Relaxed structures from a DFT study of (benzene)(1,3-cyclohexadiene)ruthenium adsorbed on bare Mo(110)

They can include metastable forms and reference structures, such as a clean host or a free molecule. Learned potentials proposed many of the starting structures, and made any amorphous part.

A slab (C12H14Mo64Ru), relaxed in r2SCAN+rVV10 with the first 32 atoms held:
91
Lattice="10.8912 0 0 -3.6304 10.2683 0 0 0 28" pbc="T T F"
Mo 0.908 1.284 5
Mo 3.63 1.284 5
Mo 6.353 1.284 5
Mo 9.076 1.284 5
Mo 0 3.851 5
Mo 2.723 3.851 5
Mo 5.446 3.851 5
Mo 8.168 3.851 5
Mo -0.908 6.418 5
Mo 1.815 6.418 5
Mo 4.538 6.418 5
Mo 7.261 6.418 5
Mo -1.815 8.985 5
Mo 0.908 8.985 5
Mo 3.63 8.985 5
Mo 6.353 8.985 5
Mo 0 0 7.223
Mo 2.723 0 7.223
Mo 5.446 0 7.223
Mo 8.168 0 7.223
Mo -0.908 2.567 7.223
Mo 1.815 2.567 7.223
Mo 4.538 2.567 7.223
Mo 7.261 2.567 7.223
Mo -1.815 5.134 7.223
Mo 0.908 5.134 7.223
Mo 3.63 5.134 7.223
Mo 6.353 5.134 7.223
Mo -2.723 7.701 7.223
Mo 0 7.701 7.223
Mo 2.723 7.701 7.223
Mo 5.446 7.701 7.223
Mo 0.933 1.279 9.432
Mo 9.094 1.286 9.445
Mo 2.727 3.847 9.45
Mo -0.918 6.396 9.407
Mo 1.784 6.402 9.434
Mo 3.649 1.269 9.46
Mo 6.376 1.273 9.46
Mo 0.005 3.838 9.46
Mo 5.443 3.85 9.453
Mo 8.163 3.85 9.451
Mo 4.525 6.426 9.453
Mo 7.241 6.433 9.451
Mo -1.794 8.978 9.455
Mo 0.924 8.994 9.459
Mo 3.634 8.984 9.501
Mo 6.327 9.002 9.474
Mo -2.667 7.642 11.525
Mo 1.836 2.539 11.588
Mo -0.889 2.594 11.553
Mo 4.55 2.57 11.564
Mo 7.261 2.602 11.558
Mo 0.922 5.107 11.575
Mo 3.616 5.122 11.585
Mo 9.073 5.119 11.568
Mo 6.337 5.15 11.566
Mo 2.715 7.602 11.633
Mo -3.564 10.238 11.608
Mo -0.927 10.263 11.607
Mo 8.214 0.112 11.727
Mo 0.022 7.671 11.672
Mo 1.825 10.245 11.71
Mo 5.405 7.721 11.792
C 5.989 9.528 13.381
H 8.326 1.105 13.488
C 0.334 9.297 13.485
H 6.131 7.221 13.594
H 7.045 9.865 13.661
C 0.343 7.844 13.79
Ru 3.439 8.802 13.835
H -0.609 9.817 13.783
H 5.193 0.827 13.93
C 5.581 8.184 13.926
C 8.499 0.09 13.999
C 1.55 10 14.042
H -0.562 7.469 14.278
C 1.6 7.358 14.421
H 1.712 6.28 14.501
C 5.007 8.156 15.228
C 2.09 9.549 15.307
C 8.821 0.385 15.458
H 9.759 0.95 15.527
C 2.146 8.145 15.471
H 4.854 7.175 15.67
H 8.042 1.013 15.897
H 2.435 10.242 16.063
C 5.294 9.295 16.186
H 2.611 7.704 16.345
H 6.287 9.162 16.634
H 4.582 9.251 17.015

The free adsorbate (C12H14Ru), relaxed in r2SCAN+rVV10:
27
C12H14Ru
Ru -0.345 -0.196 -0.26
C -2.073 -1.111 -1.296
C -2.206 0.296 -1.414
C -2.131 1.104 -0.259
C -1.992 0.525 1.032
C -1.917 -0.887 1.138
C -1.977 -1.706 -0.011
H -2.081 -1.733 -2.182
H -2.284 0.756 -2.391
H -2.143 2.182 -0.361
H -1.929 1.149 1.912
H -1.763 -1.34 2.109
H -1.878 -2.78 0.085
C 2.198 0.188 1.405
C 2.061 1.49 0.606
C 1.203 1.264 -0.623
C 1.404 0.102 -1.436
C 1.529 -1.106 -0.694
C 1.429 -0.927 0.724
H 3.253 -0.097 1.512
H 1.812 0.318 2.419
H 1.604 2.271 1.22
H 3.046 1.873 0.308
H 0.914 2.171 -1.151
H 1.356 0.105 -2.52
H 1.583 -2.073 -1.183
H 1.329 -1.837 1.313

A slab (C12H14Mo64Ru), relaxed in rev-vdW-DF2 with the first 32 atoms held:
91
Lattice="10.9054 0 0 -3.6351 10.2817 0 0 0 28.0364" pbc="T T F"
Mo 0.909 1.286 5.007
Mo 3.635 1.286 5.007
Mo 6.361 1.286 5.007
Mo 9.088 1.286 5.007
Mo 0 3.856 5.007
Mo 2.727 3.856 5.007
Mo 5.453 3.856 5.007
Mo 8.179 3.856 5.007
Mo -0.909 6.426 5.007
Mo 1.817 6.426 5.007
Mo 4.544 6.426 5.007
Mo 7.27 6.426 5.007
Mo -1.817 8.997 5.007
Mo 0.909 8.997 5.007
Mo 3.635 8.997 5.007
Mo 6.361 8.997 5.007
Mo 0 0 7.232
Mo 2.727 0 7.232
Mo 5.453 0 7.232
Mo 8.179 0 7.232
Mo -0.909 2.57 7.232
Mo 1.817 2.57 7.232
Mo 4.544 2.57 7.232
Mo 7.27 2.57 7.232
Mo -1.817 5.141 7.232
Mo 0.909 5.141 7.232
Mo 3.635 5.141 7.232
Mo 6.361 5.141 7.232
Mo -2.727 7.711 7.232
Mo 0 7.711 7.232
Mo 2.727 7.711 7.232
Mo 5.453 7.711 7.232
Mo 0.934 1.28 9.442
Mo -0.918 6.406 9.421
Mo 1.787 6.41 9.442
Mo 3.655 1.271 9.471
Mo 6.384 1.274 9.473
Mo 9.106 1.288 9.455
Mo 0.005 3.844 9.47
Mo 2.73 3.853 9.461
Mo 5.45 3.855 9.463
Mo 8.174 3.858 9.461
Mo 4.532 6.436 9.466
Mo 7.25 6.442 9.462
Mo -1.797 8.991 9.465
Mo 0.925 9.006 9.467
Mo 3.639 8.997 9.514
Mo 6.333 9.013 9.487
Mo -2.673 7.655 11.54
Mo 1.836 2.543 11.601
Mo -0.889 2.597 11.567
Mo 4.556 2.575 11.578
Mo 7.267 2.612 11.572
Mo 0.92 5.112 11.589
Mo 3.62 5.128 11.601
Mo 9.085 5.127 11.586
Mo 6.344 5.158 11.582
Mo 2.714 7.615 11.644
Mo -3.567 10.251 11.622
Mo -0.929 10.278 11.621
Mo 8.224 0.113 11.74
Mo 0.03 7.684 11.681
Mo 1.824 10.253 11.719
Mo 5.411 7.731 11.803
C 5.991 9.55 13.398
H 8.315 1.121 13.49
C 0.318 9.324 13.51
H 6.136 7.236 13.621
H 7.054 9.893 13.679
C 0.313 7.871 13.816
H -0.635 9.854 13.797
C 5.581 8.206 13.947
Ru 3.436 8.819 13.852
C 8.501 0.101 14.011
H 5.182 0.848 13.96
C 1.534 10.027 14.068
H -0.606 7.489 14.291
H 1.674 6.283 14.524
C 1.564 7.37 14.451
C 5.008 8.188 15.257
C 2.085 9.566 15.33
C 8.816 0.411 15.471
H 9.754 0.994 15.538
C 2.135 8.155 15.492
H 4.857 7.202 15.712
H 8.023 1.037 15.908
H 2.433 10.261 16.095
C 5.303 9.336 16.208
H 2.603 7.705 16.37
H 6.312 9.21 16.643
H 4.601 9.293 17.057

A slab (C12H14Mo64Ru), relaxed in vdW-DF2 with the first 32 atoms held:
91
Lattice="11.1831 0 0 -3.7277 10.5435 0 0 0 28.7504" pbc="T T F"
Mo 0.932 1.318 5.134
Mo 3.727 1.318 5.134
Mo 6.523 1.318 5.134
Mo 9.319 1.318 5.134
Mo 0 3.954 5.134
Mo 2.796 3.954 5.134
Mo 5.592 3.954 5.134
Mo 8.387 3.954 5.134
Mo -0.932 6.59 5.134
Mo 1.864 6.59 5.134
Mo 4.66 6.59 5.134
Mo 7.456 6.59 5.134
Mo -1.864 9.226 5.134
Mo 0.932 9.226 5.134
Mo 3.727 9.226 5.134
Mo 6.523 9.226 5.134
Mo 0 0 7.417
Mo 2.796 0 7.417
Mo 5.592 0 7.417
Mo 8.387 0 7.417
Mo -0.932 2.636 7.417
Mo 1.864 2.636 7.417
Mo 4.66 2.636 7.417
Mo 7.456 2.636 7.417
Mo -1.864 5.272 7.417
Mo 0.932 5.272 7.417
Mo 3.727 5.272 7.417
Mo 6.523 5.272 7.417
Mo -2.796 7.907 7.417
Mo 0 7.907 7.417
Mo 2.796 7.907 7.417
Mo 5.592 7.907 7.417
Mo 0.94 1.311 9.705
Mo 3.74 1.318 9.712
Mo 6.542 1.344 9.671
Mo 9.328 1.312 9.715
Mo 0.004 3.946 9.714
Mo 2.796 3.954 9.709
Mo 5.587 3.964 9.714
Mo 8.39 3.956 9.714
Mo -0.949 6.565 9.681
Mo 1.853 6.594 9.716
Mo 4.649 6.599 9.703
Mo 7.449 6.588 9.714
Mo -1.859 9.211 9.717
Mo 0.931 9.221 9.724
Mo 3.72 9.239 9.715
Mo 6.525 9.223 9.71
Mo 2.796 -0.001 11.945
Mo 8.404 0.018 11.897
Mo -0.925 2.629 11.897
Mo 1.885 2.608 11.904
Mo 4.663 2.641 11.895
Mo 7.461 2.633 11.874
Mo -1.857 5.258 11.893
Mo 0.923 5.253 11.894
Mo 3.696 5.295 11.898
Mo 6.505 5.271 11.89
Mo -2.791 7.901 11.898
Mo 5.549 7.923 11.891
Mo -3.693 10.539 11.898
Mo 5.613 0.05 11.957
Mo -0.028 7.872 11.964
Mo 2.799 7.898 11.97
Ru 1.003 9.246 13.786
H 5.699 1.521 15.132
H 8.403 3.863 15.47
H 5.974 4.396 15.54
C 8.075 4.894 15.524
H -1.105 5.697 15.507
C 9.02 5.928 15.543
C 6.705 5.194 15.561
C 6.283 6.529 15.623
H 5.224 6.757 15.649
C 8.595 7.264 15.602
C 7.228 7.564 15.645
H -1.859 8.066 15.605
H 4.595 9.153 15.596
H 2.557 7.737 15.652
H 6.905 8.598 15.687
C 2.439 8.809 15.758
C 3.643 9.639 15.771
C 7.314 0.429 15.988
H 8.223 1.022 15.984
C 5.988 1.145 16.127
C 1.203 9.349 16.111
H 0.396 8.674 16.389
H 3.888 0.674 16.483
C 4.865 0.222 16.672
H 6.088 2.026 16.767
H 4.965 0.14 17.765
